Monoclinic Li2RaGeTe3Se from first principles

Li2RaGeTe3Se was built from Li2RaGeSe4 (I-42m; itself a constructed crystal) by replacing 75% of the Se by Te in an ordered pattern.

Method
HSE06: hybrid DFT (VASP), gave the structure
r2SCAN: meta-GGA DFT (VASP), relaxed for itself
PET-MAD-S 1.6: machine-learned potential, relaxed for itself

Computing times, on virtual CPUs of a shared Intel Xeon server
Method | k-points | One run
HSE06 (VASP) | 3×3×3 | 5.1 min on 8 CPUs
r2SCAN (VASP) | 5×5×5 | 5.1 min on 2 CPUs
MS0 (VASP) | 5×5×5 | 7.9 min on 1 CPU
PBE0-1/3 (VASP) | 3×3×3 | 3.6 min on 8 CPUs
PET-MAD-S 1.6 | n/a | 1.2 s on 1 CPU
One run is the wall time to compute the 8-atom cell from scratch, at fixed geometry with those k-points, plus any analysis of its bands, orbitals and charges, which differs between methods. Semilocal runs correct the energies, forces and stresses of HSE06 (VASP) for a coarse k-mesh, and a single run's time leaves them out.

Spin-orbit coupling is left out of the properties listed below, though the crystal holds Ra and Te. The HSE06 k-mesh is coarse, which can put its gap about 0.05 eV off.

Structure
Monoclinic, Cm (No. 8), with a = 9.098 Å, b = 10.667 Å, c = 6.864 Å, β = 130.5°
Li 4b (0.492, 0.2361, 0.508)
Ge 2a (0.497, 0, 0.979)
Se 2a (0.473, 0, 0.614)
Te 4b (0.339, 0.1957, 0.995), 2a (0.857, 0, 0.386)
Ra 2a (0.011, 0, 0.016)

Properties
Property | HSE06 | r2SCAN | PET-MAD-S 1.6
Band gap (eV) | 1.31 | 0.85 | n/a
Formation energy (eV/atom) | −1.047 | −1.083 | −1.032
Volume per atom (Å³) | 31.63 | 31.89 | 32.37
Bulk modulus (GPa) | n/a | n/a | 26
Harmonic-mean electron mass (m_e) | n/a | 0.360 | n/a
Harmonic-mean hole mass (m_e) | n/a | 0.67 | n/a

In HSE06 the gap is direct. PBE0-1/3 typically makes a semiconductor's gap 1.1 eV too wide. The hybrid PBE0-1/3 in the program VASP disagrees on the band gap, giving 2.50 eV. PBEsol in the program VASP disagrees on the band gap, giving 0.34 eV.

Stability
At 0 K, PET-MAD-S 1.6 finds no imaginary vibration in a supercell of 64 atoms. Its HSE06 energy of mixing from Li2RaGeSe4 and Li2RaGeTe4 in the I-42m structure is +10 meV/atom.